Relaxed structures from a DFT study of interstitial Li in GaAs (F-43m)

They can include metastable forms and reference structures, such as a clean host or a free molecule. Learned potentials proposed many of the starting structures, and made any amorphous part.

A periodic cell (As128Ga128Li, charge +1), relaxed in HSE06:
257
Lattice="-11.3671 11.3671 11.3671 11.3671 -11.3671 11.3671 11.3671 11.3671 -11.3671" pbc="T T T"
Ga 11.367 8.525 -8.52
Ga 8.526 11.365 -8.524
As 7.104 7.105 -7.103
As 12.788 7.104 -7.103
As 9.946 9.946 -7.103
As 7.106 12.786 -7.104
Ga 5.684 5.686 -5.682
Ga 11.367 5.684 -5.683
Ga 8.525 8.525 -5.683
Ga 5.684 11.365 -5.685
As 7.105 4.264 -4.263
As 12.787 4.262 -4.264
As 4.262 7.105 -4.263
As 9.945 7.104 -4.264
As 7.104 9.946 -4.263
As 4.264 12.784 -4.262
Ga 5.69 2.848 -2.837
Ga 2.843 5.688 -2.84
Ga 8.526 5.685 -2.843
Ga 14.211 5.681 -2.846
Ga 5.682 8.527 -2.844
Ga 11.367 8.525 -2.847
Ga 8.523 11.369 -2.846
Ga 5.683 14.209 -2.844
Ga 2.845 17.046 -2.838
As 1.415 1.429 -1.413
As 7.106 1.421 -1.421
As 18.47 1.422 -1.42
As 4.262 4.264 -1.42
As 9.945 4.26 -1.424
As 15.63 4.262 -1.423
As 1.42 7.105 -1.421
As 7.101 7.104 -1.424
As 12.788 7.103 -1.427
As 4.26 9.945 -1.422
As 9.945 9.946 -1.427
As 1.421 12.785 -1.419
As 7.103 12.788 -1.423
As 4.264 15.628 -1.419
As 1.429 18.462 -1.408
Ga 0.003 0.002 0.012
Ga 5.69 0.004 0.007
Ga 2.845 2.848 0.007
Ga 8.527 2.841 0
Ga 14.214 2.834 -0.007
Ga 0.001 5.685 0.001
Ga 5.683 5.686 0
Ga 11.369 5.68 -0.013
Ga 2.839 8.527 -0.001
Ga 8.522 8.528 -0.013
Ga -0.002 11.365 0.001
Ga 5.676 11.372 -0.007
Ga 2.839 14.209 0
Ga -0.004 17.048 0.013
As 1.421 -1.421 1.427
As 7.105 -1.422 1.422
As 12.787 -1.422 1.421
As 18.469 -1.421 1.424
As -1.422 1.422 1.424
As 4.262 1.421 1.423
As 9.945 1.417 1.419
As 15.63 1.418 1.42
As 1.42 4.264 1.423
As 7.102 4.26 1.419
As 12.782 4.253 1.412
As -1.42 7.104 1.421
As 4.259 7.104 1.419
As 9.937 7.095 1.407
As 1.419 9.946 1.421
As 7.095 9.94 1.412
As -1.421 12.786 1.423
As 4.26 12.789 1.42
As 1.421 15.627 1.424
As -1.422 18.471 1.427
Ga 5.684 -2.84 2.844
Ga 11.366 -2.842 2.842
Ga 17.049 -2.844 2.844
Ga 2.843 0.002 2.846
Ga 8.526 -0.002 2.843
Ga 14.211 -0.005 2.84
Ga 0.001 2.842 2.844
Ga 5.683 2.841 2.844
Ga 11.369 2.829 2.839
Ga 17.057 2.834 2.837
Ga 14.249 5.642 2.801
Ga -2.838 5.681 2.84
Ga 2.839 5.684 2.843
Ga 8.521 5.679 2.837
Ga -0.001 8.525 2.842
Ga 5.671 8.528 2.839
Ga 11.366 8.524 2.786
Ga -2.841 11.365 2.843
Ga 2.837 11.369 2.84
Ga 8.484 11.408 2.801
Ga -0.002 14.208 2.844
Ga 5.676 14.216 2.837
Ga -2.845 17.048 2.847
Ga 2.84 17.052 2.843
As 12.812 7.079 4.237
As 9.921 9.97 4.238
As 7.104 -4.262 4.263
As 12.787 -4.262 4.263
As 4.262 -1.421 4.264
As 9.945 -1.423 4.263
As 15.629 -1.422 4.263
As 1.42 1.421 4.264
As 7.102 1.418 4.262
As 12.788 1.414 4.262
As 9.937 4.249 4.253
As -1.42 4.262 4.263
As 4.259 4.26 4.262
As 15.638 4.253 4.268
As -4.257 7.103 4.262
As 1.419 7.104 4.263
As 7.091 7.095 4.254
As -1.42 9.946 4.263
As 4.256 9.946 4.262
As -4.26 12.79 4.262
As 1.419 12.788 4.263
As 7.095 12.796 4.268
As -1.421 15.63 4.264
As 4.26 15.631 4.263
Ga 5.682 -5.682 5.682
Ga 11.366 -5.679 5.683
Ga 2.841 -2.842 5.684
Ga 8.525 -2.842 5.684
Ga 14.208 -2.842 5.684
Ga 0 0 5.684
Ga 5.682 -0.002 5.685
Ga 11.366 -0.006 5.684
Ga -2.84 2.841 5.682
Ga 2.839 2.841 5.686
Ga 8.522 2.829 5.687
Ga 14.211 2.829 5.681
Ga 11.366 5.627 5.683
Ga -5.672 5.68 5.68
Ga -0.001 5.683 5.684
Ga 5.671 5.681 5.686
Ga -2.837 8.525 5.683
Ga 2.836 8.525 5.684
Ga 8.469 8.525 5.683
Li 11.367 8.524 5.683
Ga -5.672 11.369 5.686
Ga -0.001 11.367 5.684
Ga 5.67 11.369 5.681
Ga -2.84 14.21 5.685
Ga 2.839 14.21 5.682
As 7.102 -7.102 7.105
As 12.788 -7.099 7.105
As 4.262 -4.263 7.103
As 9.946 -4.262 7.104
As 1.421 -1.421 7.103
As 7.104 -1.422 7.104
As 12.787 -1.423 7.105
As -1.421 1.421 7.104
As 4.26 1.419 7.104
As 9.945 1.415 7.105
As 12.796 4.249 7.113
As -4.26 4.26 7.105
As 1.419 4.262 7.104
As 7.095 4.254 7.099
As -7.092 7.095 7.113
As -1.42 7.104 7.105
As 4.256 7.104 7.105
As 9.921 7.079 7.129
As -4.258 9.946 7.105
As 1.419 9.946 7.105
As 7.091 9.954 7.113
As -7.097 12.796 7.099
As -1.421 12.788 7.104
As 4.259 12.79 7.105
Ga 11.37 -8.514 8.527
Ga 8.526 -5.683 8.524
Ga 5.684 -2.844 8.523
Ga 11.366 -2.842 8.526
Ga 2.84 -0.002 8.524
Ga 8.523 -0.005 8.527
Ga 14.207 -0.002 8.524
Ga -0.002 2.843 8.523
Ga 5.676 2.834 8.53
Ga 11.364 2.829 8.528
Ga -2.841 5.685 8.524
Ga 2.837 5.681 8.528
Ga -5.672 8.528 8.528
Ga 0 8.525 8.525
Ga 5.671 8.522 8.528
Ga -2.838 11.369 8.527
Ga 2.84 11.366 8.524
Ga 8.521 11.37 8.529
Ga 0.001 14.207 8.523
Ga 5.684 14.208 8.523
Ga 8.484 5.642 8.567
Ga 11.366 8.524 8.581
Ga -8.485 11.407 8.566
As 9.945 -7.102 9.948
As 7.106 -4.262 9.944
As 4.264 -1.421 9.943
As 9.946 -1.422 9.946
As 1.421 1.422 9.943
As 7.103 1.418 9.947
As -1.421 4.264 9.945
As 4.26 4.262 9.947
As -4.26 7.104 9.948
As 1.419 7.105 9.946
As -1.421 9.946 9.946
As 4.259 9.946 9.948
As 1.419 12.786 9.944
As 9.951 4.254 9.955
As 7.095 7.109 9.955
As -7.097 9.94 9.954
As 9.937 9.954 9.959
Ga 8.528 -8.526 11.367
Ga 5.69 -5.689 11.36
Ga 2.844 -2.845 11.355
Ga 8.527 -2.844 11.366
Ga -0.003 0.002 11.355
Ga 5.683 -0.003 11.367
Ga -2.847 2.848 11.36
Ga 2.839 2.841 11.367
Ga 8.52 2.835 11.374
Ga -5.684 5.686 11.367
Ga -0.002 5.686 11.366
Ga 5.676 5.678 11.374
Ga -8.524 8.528 11.379
Ga -2.84 8.527 11.368
Ga 2.839 8.523 11.368
Ga 8.522 8.522 11.379
Ga 0.001 11.364 11.366
Ga 5.684 11.364 11.367
As 7.106 -7.106 12.787
As 4.271 -4.258 12.779
As 1.429 -1.413 12.775
As 7.107 -1.421 12.786
As -1.416 1.429 12.779
As 4.263 1.422 12.786
As -4.264 4.265 12.787
As 1.421 4.266 12.786
As 7.103 4.262 12.79
As -7.103 7.104 12.791
As -1.421 7.105 12.788
As 4.26 7.105 12.79
Ga 5.695 -2.846 14.206
Ga 2.845 0.003 14.205
Ga 5.683 2.841 14.211
Ga -0.004 2.854 14.206
Ga -2.844 5.688 14.207
Ga 2.84 5.685 14.21
As 4.275 -1.413 15.62
As 1.429 1.433 15.62
As -1.422 4.268 15.629
As 4.264 4.265 15.629
Ga 2.897 -2.843 17.05
Ga 0 0.055 17.05
Ga -2.845 2.853 17.047
Ga 2.844 2.853 17.053
As 1.445 -1.398 18.496
As -1.43 1.433 18.48

A periodic cell (As128Ga128Li, charge +1), relaxed in DD-r2SCAN (8.6% exact exchange):
257
Lattice="-11.3151 11.3151 11.3151 11.3151 -11.3151 11.3151 11.3151 11.3151 -11.3151" pbc="T T T"
Ga 11.314 8.486 -8.481
Ga 8.487 11.313 -8.485
As 7.071 7.072 -7.071
As 12.729 7.072 -7.071
As 9.9 9.901 -7.071
As 7.073 12.727 -7.071
Ga 5.658 5.66 -5.656
Ga 11.314 5.657 -5.658
Ga 8.486 8.486 -5.658
Ga 5.658 11.312 -5.659
As 7.073 4.245 -4.244
As 12.728 4.243 -4.244
As 4.242 7.073 -4.244
As 9.9 7.072 -4.245
As 7.071 9.9 -4.244
As 4.245 12.726 -4.243
Ga 5.664 2.835 -2.824
Ga 2.83 5.662 -2.827
Ga 8.487 5.659 -2.831
Ga 14.145 5.655 -2.833
Ga 5.656 8.488 -2.831
Ga 11.314 8.486 -2.834
Ga 8.484 11.317 -2.833
Ga 5.657 14.143 -2.831
Ga 2.832 16.968 -2.825
As 1.409 1.423 -1.406
As 7.073 1.415 -1.414
As 18.384 1.416 -1.413
As 4.243 4.245 -1.414
As 9.899 4.241 -1.418
As 15.558 4.242 -1.416
As 1.413 7.073 -1.414
As 7.069 7.071 -1.418
As 12.729 7.071 -1.42
As 4.241 9.9 -1.416
As 9.899 9.901 -1.42
As 1.414 12.726 -1.412
As 7.071 12.73 -1.416
As 4.244 15.556 -1.413
As 1.423 18.378 -1.401
Ga 0.002 0.003 0.012
Ga 5.664 0.004 0.007
Ga 2.833 2.835 0.007
Ga 8.488 2.828 0
Ga 14.148 2.822 -0.007
Ga 0.001 5.66 0.001
Ga 5.657 5.66 0
Ga 11.317 5.654 -0.012
Ga 2.826 8.488 -0.001
Ga 8.483 8.489 -0.012
Ga -0.002 11.312 0.001
Ga 5.65 11.319 -0.007
Ga 2.826 14.143 0
Ga -0.004 16.969 0.012
As 1.414 -1.414 1.42
As 7.073 -1.416 1.416
As 12.728 -1.416 1.414
As 18.384 -1.414 1.418
As -1.416 1.416 1.418
As 4.243 1.415 1.416
As 9.899 1.411 1.412
As 15.558 1.412 1.414
As 1.413 4.245 1.416
As 7.069 4.241 1.412
As 12.724 4.234 1.406
As -1.414 7.072 1.414
As 4.239 7.071 1.412
As 9.891 7.063 1.401
As 1.413 9.9 1.414
As 7.063 9.895 1.406
As -1.414 12.727 1.416
As 4.24 12.73 1.414
As 1.414 15.556 1.418
As -1.416 18.386 1.42
Ga 5.658 -2.828 2.831
Ga 11.314 -2.829 2.829
Ga 16.971 -2.831 2.831
Ga 2.83 0.002 2.833
Ga 8.487 -0.002 2.83
Ga 14.145 -0.005 2.827
Ga 0.001 2.83 2.831
Ga 5.657 2.828 2.831
Ga 11.317 2.816 2.826
Ga 16.979 2.822 2.824
Ga 14.184 5.616 2.788
Ga -2.825 5.655 2.827
Ga 2.826 5.659 2.83
Ga 8.481 5.653 2.824
Ga -0.001 8.486 2.829
Ga 5.645 8.489 2.826
Ga 11.314 8.486 2.772
Ga -2.828 11.313 2.83
Ga 2.824 11.317 2.827
Ga 8.445 11.356 2.788
Ga -0.002 14.142 2.831
Ga 5.65 14.151 2.824
Ga -2.831 16.97 2.833
Ga 2.827 16.974 2.83
As 7.071 -4.242 4.243
As 12.729 -4.242 4.243
As 4.242 -1.415 4.244
As 9.9 -1.416 4.243
As 15.557 -1.416 4.244
As 1.413 1.414 4.244
As 7.069 1.411 4.242
As 12.729 1.408 4.242
As -1.414 4.243 4.243
As 4.239 4.241 4.242
As 9.891 4.229 4.234
As 15.566 4.234 4.248
As 12.754 7.046 4.217
As -4.238 7.071 4.242
As 1.412 7.072 4.243
As 7.058 7.063 4.234
As -1.414 9.9 4.243
As 4.237 9.901 4.242
As 9.874 9.926 4.217
As -4.241 12.731 4.242
As 1.413 12.729 4.243
As 7.063 12.738 4.248
As -1.415 15.558 4.244
As 4.241 15.56 4.244
Ga 5.656 -5.655 5.656
Ga 11.314 -5.652 5.657
Ga 2.828 -2.829 5.657
Ga 8.486 -2.829 5.657
Ga 14.143 -2.829 5.657
Ga -0.001 0 5.657
Ga 5.656 -0.003 5.659
Ga 11.314 -0.006 5.657
Ga -2.827 2.827 5.656
Ga 2.826 2.827 5.659
Ga 8.483 2.816 5.66
Ga 14.146 2.816 5.655
Ga 11.314 5.6 5.657
Ga -5.646 5.654 5.655
Ga -0.001 5.657 5.657
Ga 5.645 5.654 5.66
Ga -2.824 8.486 5.657
Ga 2.823 8.486 5.657
Ga 8.429 8.486 5.657
Li 11.314 8.486 5.658
Ga -5.646 11.318 5.66
Ga -0.001 11.315 5.657
Ga 5.644 11.318 5.655
Ga -2.827 14.145 5.659
Ga 2.826 14.145 5.656
As 7.069 -7.069 7.072
As 12.729 -7.067 7.072
As 4.242 -4.243 7.071
As 9.9 -4.242 7.072
As 1.414 -1.415 7.07
As 7.071 -1.416 7.071
As 12.729 -1.416 7.072
As -1.415 1.414 7.071
As 4.241 1.412 7.071
As 9.899 1.408 7.072
As -4.241 4.241 7.072
As 1.413 4.243 7.071
As 7.063 4.234 7.067
As 12.738 4.229 7.081
As 9.874 7.046 7.098
As -7.059 7.063 7.081
As -1.414 7.072 7.072
As 4.237 7.071 7.072
As -4.238 9.901 7.072
As 1.412 9.901 7.072
As 7.058 9.909 7.081
As -7.064 12.738 7.067
As -1.414 12.729 7.071
As 4.239 12.731 7.072
Ga 11.317 -8.474 8.489
Ga 8.487 -5.656 8.485
Ga 5.658 -2.831 8.484
Ga 11.314 -2.829 8.486
Ga 2.827 -0.002 8.485
Ga 8.484 -0.005 8.488
Ga 14.142 -0.002 8.485
Ga -0.002 2.83 8.484
Ga 5.65 2.821 8.491
Ga 11.311 2.816 8.489
Ga 8.445 5.616 8.527
Ga -2.828 5.659 8.485
Ga 2.824 5.655 8.488
Ga -5.646 8.489 8.489
Ga -0.001 8.486 8.486
Ga 5.645 8.483 8.489
Ga 11.314 8.486 8.543
Ga -2.825 11.317 8.488
Ga 2.826 11.313 8.485
Ga 8.481 11.319 8.49
Ga -8.446 11.356 8.527
Ga 0.001 14.143 8.484
Ga 5.657 14.144 8.484
As 9.899 -7.069 9.903
As 7.073 -4.243 9.899
As 4.245 -1.414 9.897
As 9.9 -1.416 9.901
As 1.414 1.416 9.897
As 7.071 1.412 9.901
As -1.414 4.245 9.899
As 4.24 4.242 9.901
As 9.905 4.234 9.909
As -4.241 7.071 9.903
As 1.413 7.072 9.901
As 7.063 7.077 9.909
As -7.064 9.895 9.909
As -1.414 9.9 9.901
As 4.239 9.901 9.903
As 9.891 9.909 9.914
As 1.413 12.727 9.899
Ga 8.488 -8.486 11.315
Ga 5.664 -5.662 11.308
Ga 2.831 -2.832 11.303
Ga 8.488 -2.831 11.314
Ga -0.004 0.003 11.303
Ga 5.657 -0.003 11.315
Ga -2.834 2.835 11.308
Ga 2.826 2.829 11.315
Ga 8.481 2.822 11.322
Ga -5.658 5.66 11.315
Ga -0.002 5.66 11.314
Ga 5.65 5.653 11.322
Ga -8.484 8.489 11.327
Ga -2.827 8.488 11.316
Ga 2.826 8.485 11.316
Ga 8.483 8.483 11.327
Ga 0.001 11.312 11.314
Ga 5.657 11.313 11.315
As 7.073 -7.073 12.729
As 4.251 -4.238 12.721
As 1.423 -1.406 12.716
As 7.074 -1.414 12.727
As -1.41 1.423 12.721
As 4.244 1.416 12.728
As -4.244 4.245 12.729
As 1.414 4.246 12.727
As 7.071 4.242 12.731
As -7.07 7.071 12.733
As -1.415 7.073 12.729
As 4.241 7.073 12.731
Ga 5.669 -2.832 14.141
Ga 2.832 0.004 14.14
Ga -0.004 2.841 14.141
Ga 5.657 2.829 14.146
Ga -2.831 5.662 14.142
Ga 2.827 5.659 14.145
As 4.256 -1.406 15.549
As 1.423 1.428 15.549
As -1.416 4.249 15.557
As 4.245 4.246 15.557
Ga 2.885 -2.829 16.973
Ga -0.001 0.057 16.972
Ga -2.832 2.841 16.97
Ga 2.831 2.841 16.975
As 1.439 -1.389 18.413
As -1.424 1.428 18.396

A periodic cell (As128Ga128Li, charge +1), relaxed in r2SCAN:
257
Lattice="-11.3357 11.3357 11.3357 11.3357 -11.3357 11.3357 11.3357 11.3357 -11.3357" pbc="T T T"
Ga 11.335 8.502 -8.496
Ga 8.502 11.334 -8.5
As 7.084 7.085 -7.084
As 12.752 7.085 -7.083
As 9.918 9.919 -7.083
As 7.086 12.75 -7.084
Ga 5.668 5.67 -5.666
Ga 11.335 5.668 -5.668
Ga 8.501 8.502 -5.668
Ga 5.668 11.333 -5.669
As 7.086 4.253 -4.252
As 12.751 4.251 -4.252
As 4.25 7.086 -4.251
As 9.918 7.084 -4.252
As 7.084 9.918 -4.252
As 4.252 12.749 -4.25
Ga 5.674 2.841 -2.829
Ga 2.835 5.672 -2.832
Ga 8.502 5.669 -2.836
Ga 14.171 5.665 -2.838
Ga 5.666 8.503 -2.836
Ga 11.335 8.502 -2.839
Ga 8.499 11.338 -2.838
Ga 5.667 14.169 -2.836
Ga 2.837 16.999 -2.83
As 1.411 1.425 -1.408
As 7.086 1.417 -1.416
As 18.418 1.418 -1.415
As 9.917 4.248 -1.42
As 15.587 4.25 -1.419
As 4.251 4.253 -1.416
As 1.416 7.085 -1.417
As 7.082 7.084 -1.42
As 12.753 7.084 -1.423
As 4.248 9.918 -1.419
As 9.917 9.919 -1.423
As 1.417 12.749 -1.415
As 7.083 12.753 -1.419
As 4.252 15.584 -1.415
As 1.425 18.411 -1.404
Ga 0.002 0.003 0.012
Ga 5.674 0.004 0.007
Ga 2.838 2.841 0.007
Ga 8.503 2.834 0
Ga 14.174 2.827 -0.007
Ga 0.001 5.67 0.001
Ga 5.667 5.67 0
Ga 11.338 5.665 -0.013
Ga 2.831 8.503 -0.001
Ga 8.498 8.504 -0.012
Ga -0.002 11.333 0.001
Ga 5.66 11.34 -0.007
Ga 2.831 14.169 0
Ga -0.004 17 0.012
As 1.417 -1.417 1.423
As 7.086 -1.418 1.419
As 12.751 -1.418 1.417
As 18.418 -1.417 1.42
As -1.418 1.419 1.42
As 4.251 1.417 1.419
As 9.917 1.413 1.415
As 15.587 1.415 1.416
As 7.082 4.249 1.415
As 12.747 4.242 1.408
As 1.415 4.253 1.419
As -1.417 7.085 1.417
As 4.247 7.084 1.415
As 9.909 7.075 1.403
As 1.415 9.918 1.417
As 7.075 9.913 1.408
As -1.417 12.75 1.419
As 4.248 12.753 1.416
As 1.417 15.584 1.42
As -1.418 18.42 1.423
Ga 5.668 -2.833 2.836
Ga 11.335 -2.834 2.834
Ga 17.002 -2.836 2.836
Ga 2.835 0.002 2.838
Ga 8.502 -0.002 2.835
Ga 14.171 -0.005 2.832
Ga 0.001 2.835 2.836
Ga 5.667 2.834 2.836
Ga 11.338 2.821 2.831
Ga 17.01 2.827 2.829
Ga 14.21 5.626 2.792
Ga -2.83 5.665 2.832
Ga 2.832 5.669 2.835
Ga 8.497 5.663 2.83
Ga -0.001 8.501 2.834
Ga 5.655 8.504 2.831
Ga 11.335 8.501 2.777
Ga -2.833 11.334 2.835
Ga 2.829 11.338 2.832
Ga 8.46 11.377 2.792
Ga -0.002 14.168 2.836
Ga 5.66 14.176 2.829
Ga -2.837 17.001 2.838
Ga 2.832 17.005 2.836
As 9.909 4.237 4.242
As 7.071 7.075 4.242
As 12.778 7.058 4.224
As 9.892 9.945 4.224
As 7.084 -4.25 4.251
As 12.752 -4.25 4.251
As 4.25 -1.418 4.252
As 9.918 -1.419 4.251
As 15.586 -1.418 4.251
As 1.416 1.417 4.252
As 7.082 1.413 4.25
As 12.753 1.411 4.25
As 4.247 4.248 4.25
As 15.595 4.242 4.256
As -1.417 4.251 4.251
As -4.246 7.084 4.25
As 1.415 7.084 4.251
As -1.416 9.919 4.251
As 4.244 9.919 4.25
As -4.248 12.755 4.25
As 1.415 12.752 4.251
As 7.075 12.761 4.256
As -1.417 15.586 4.252
As 4.248 15.588 4.252
Ga 5.666 -5.666 5.666
Ga 11.335 -5.663 5.668
Ga 2.833 -2.834 5.668
Ga 8.501 -2.834 5.668
Ga 14.169 -2.834 5.668
Ga -0.001 0 5.668
Ga 5.666 -0.003 5.669
Ga 11.335 -0.006 5.668
Ga -2.832 2.833 5.666
Ga 2.831 2.833 5.669
Ga 8.498 2.821 5.671
Ga 14.172 2.821 5.665
Ga 11.335 5.611 5.668
Ga -5.656 5.665 5.665
Ga -0.001 5.668 5.668
Ga 5.655 5.665 5.671
Ga -2.829 8.501 5.668
Ga 2.828 8.501 5.668
Ga 8.444 8.501 5.668
Li 11.335 8.501 5.668
Ga -5.656 11.338 5.671
Ga -0.001 11.335 5.668
Ga 5.655 11.338 5.665
Ga -2.832 14.17 5.669
Ga 2.831 14.17 5.666
As 7.082 -7.082 7.085
As 12.753 -7.079 7.085
As 4.25 -4.251 7.084
As 9.918 -4.25 7.085
As 1.416 -1.417 7.083
As 7.084 -1.418 7.084
As 12.752 -1.419 7.085
As -1.417 1.417 7.084
As 4.248 1.415 7.084
As 9.917 1.411 7.085
As -4.248 4.248 7.085
As 7.075 4.242 7.079
As 12.761 4.237 7.094
As 1.415 4.251 7.084
As -7.072 7.075 7.094
As -1.416 7.084 7.085
As 4.244 7.084 7.085
As 9.892 7.058 7.111
As -4.246 9.919 7.085
As 1.415 9.919 7.085
As 7.071 9.928 7.094
As -7.077 12.761 7.079
As -1.417 12.752 7.084
As 4.247 12.755 7.085
Ga 11.338 -8.49 8.505
Ga 8.502 -5.666 8.5
Ga 5.668 -2.836 8.499
Ga 11.335 -2.834 8.502
Ga 2.832 -0.002 8.5
Ga 8.499 -0.005 8.504
Ga 14.168 -0.002 8.5
Ga -0.002 2.835 8.499
Ga 5.66 2.827 8.506
Ga 11.332 2.821 8.505
Ga 8.46 5.626 8.543
Ga -2.833 5.669 8.5
Ga 2.829 5.666 8.504
Ga -5.656 8.504 8.505
Ga -0.001 8.502 8.502
Ga 5.655 8.499 8.505
Ga -2.83 11.337 8.504
Ga 2.832 11.334 8.5
Ga 8.497 11.339 8.506
Ga -8.461 11.377 8.543
Ga 0.001 14.168 8.499
Ga 5.667 14.169 8.499
Ga 11.335 8.501 8.558
As 9.917 -7.082 9.921
As 7.086 -4.25 9.917
As 4.252 -1.417 9.915
As 9.918 -1.418 9.919
As 1.417 1.419 9.915
As 7.083 1.415 9.919
As 9.923 4.242 9.928
As -1.417 4.253 9.917
As 4.248 4.25 9.919
As -4.248 7.084 9.921
As 1.415 7.085 9.919
As 7.075 7.09 9.928
As -7.077 9.913 9.927
As -1.417 9.918 9.919
As 4.247 9.919 9.921
As 9.909 9.928 9.932
As 1.415 12.75 9.917
Ga 8.503 -8.502 11.336
Ga 5.674 -5.673 11.328
Ga 2.836 -2.837 11.323
Ga 8.503 -2.836 11.335
Ga -0.004 0.003 11.323
Ga 5.667 -0.003 11.336
Ga -2.839 2.841 11.329
Ga 2.831 2.834 11.336
Ga 8.496 2.827 11.343
Ga -5.668 5.67 11.336
Ga -0.002 5.67 11.335
Ga 5.66 5.663 11.343
Ga -8.5 8.504 11.348
Ga -2.832 8.503 11.337
Ga 2.831 8.5 11.337
Ga 8.498 8.499 11.348
Ga 0.001 11.333 11.335
Ga 5.667 11.333 11.336
As 4.259 -4.246 12.744
As 1.425 -1.408 12.739
As -1.412 1.426 12.744
As 7.086 -7.086 12.752
As 7.087 -1.417 12.75
As 4.252 1.418 12.751
As -4.252 4.253 12.752
As 1.417 4.254 12.75
As 7.083 4.25 12.755
As -7.083 7.084 12.756
As -1.417 7.086 12.753
As 4.248 7.085 12.755
Ga 5.68 -2.837 14.166
Ga 2.837 0.004 14.165
Ga -0.004 2.846 14.167
Ga 5.667 2.834 14.172
Ga -2.837 5.672 14.167
Ga 2.832 5.669 14.171
As 4.264 -1.408 15.577
As 1.425 1.43 15.577
As -1.418 4.256 15.586
As 4.252 4.254 15.586
Ga 2.89 -2.834 17.003
Ga -0.001 0.056 17.003
Ga -2.838 2.846 17
Ga 2.836 2.846 17.006
As 1.443 -1.391 18.447
As -1.427 1.43 18.429
